Relaxed surfaces of AuAl2 (Fm-3m)

Miller indices refer to the conventional cell with roughly a = 6.0 Å. A slab's termination, or an adsorbate's site, needn't be the most stable one. Unless it was free, the lattice is the bulk crystal's, which may come from another functional.

A (111) slab (10 Al and 5 Au atoms), relaxed in r2SCAN:
15
Lattice="4.2499 0 0 -2.1249 3.6805 0 0 0 29.835" pbc="T T F"
Al 2.125 1.227 7.249
Au 0 0 7.953
Al 0 2.454 8.82
Al 0 0 10.551
Au 0 2.454 11.45
Al 2.125 1.227 12.298
Al 0 2.454 14.048
Au 2.125 1.227 14.917
Al 0 0 15.787
Al 2.125 1.227 17.537
Au 0 0 18.385
Al 0 2.454 19.284
Al 0 0 21.015
Au 0 2.454 21.882
Al 2.125 1.227 22.586

A (331) slab (20 Al and 10 Au atoms), relaxed in r2SCAN:
30
Lattice="4.2499 0 0 2.1249 9.2623 0 0 0 27.3189" pbc="T T F"
Al 2.119 1.294 7.438
Au 2.119 9.159 7.618
Al 4.244 7.683 7.818
Al 4.243 4.921 8.471
Au 2.12 3.482 8.794
Al 4.246 2.054 9.128
Al 2.12 8.228 9.964
Au 4.247 6.813 10.306
Al 2.123 5.347 10.576
Al 2.124 2.459 11.223
Au 4.25 1.017 11.552
Al 4.251 8.839 11.938
Al 4.249 5.812 12.673
Au 2.125 4.361 13
Al 4.251 2.907 13.333
Al 4.249 0.018 13.986
Au 4.25 7.827 14.319
Al 2.126 6.375 14.646
Al 2.124 3.348 15.381
Au 4.25 1.908 15.767
Al 2.126 0.466 16.096
Al 4.252 6.84 16.743
Au 2.128 5.374 17.013
Al 4.254 3.96 17.355
Al 4.254 0.871 18.191
Au 4.255 8.705 18.525
Al 2.131 7.266 18.848
Al 2.131 4.505 19.501
Au 4.256 3.029 19.701
Al 2.131 1.63 19.881

A (110) slab (14 Al and 7 Au atoms), relaxed in r2SCAN:
21
Lattice="4.2499 0 0 0 6.0102 0 0 0 26.9696" pbc="T T F"
Au 0 0 7.181
Al 2.125 1.472 7.158
Al 2.125 4.538 7.158
Al 0 1.524 9.251
Au 2.125 3.005 9.263
Al 0 4.486 9.251
Au 0 0 11.354
Al 2.125 1.481 11.375
Al 2.125 4.529 11.375
Al 0 1.5 13.485
Au 2.125 3.005 13.485
Al 0 4.51 13.485
Au 0 0 15.615
Al 2.125 1.481 15.595
Al 2.125 4.529 15.595
Al 0 1.524 17.719
Au 2.125 3.005 17.707
Al 0 4.486 17.719
Au 0 0 19.789
Al 2.125 1.472 19.811
Al 2.125 4.538 19.811

A (100) slab (20 Al and 10 Au atoms), relaxed in r2SCAN:
30
Lattice="6.0102 0 0 0 6.0102 0 0 0 29.2455" pbc="T T F"
Au 0 0 7.502
Al 1.605 1.613 8.603
Al 4.405 1.613 8.603
Al 1.605 4.397 8.603
Al 4.405 4.397 8.603
Au 3.005 0 10.11
Au 0 3.005 10.132
Al 1.504 1.499 11.603
Al 4.506 1.499 11.603
Al 1.504 4.512 11.603
Al 4.506 4.512 11.603
Au 0 0 13.116
Au 3.005 3.005 13.108
Al 1.509 1.503 14.623
Al 4.502 1.503 14.623
Al 1.509 4.508 14.623
Al 4.502 4.508 14.623
Au 3.005 0 16.137
Au 0 3.005 16.129
Al 1.504 1.507 17.642
Al 4.506 1.507 17.642
Al 1.504 4.504 17.642
Al 4.506 4.504 17.642
Au 0 0 19.113
Au 3.005 3.005 19.136
Al 1.605 1.392 20.643
Al 4.405 1.392 20.643
Al 1.605 4.619 20.643
Al 4.405 4.619 20.643
Au 0 3.005 21.743
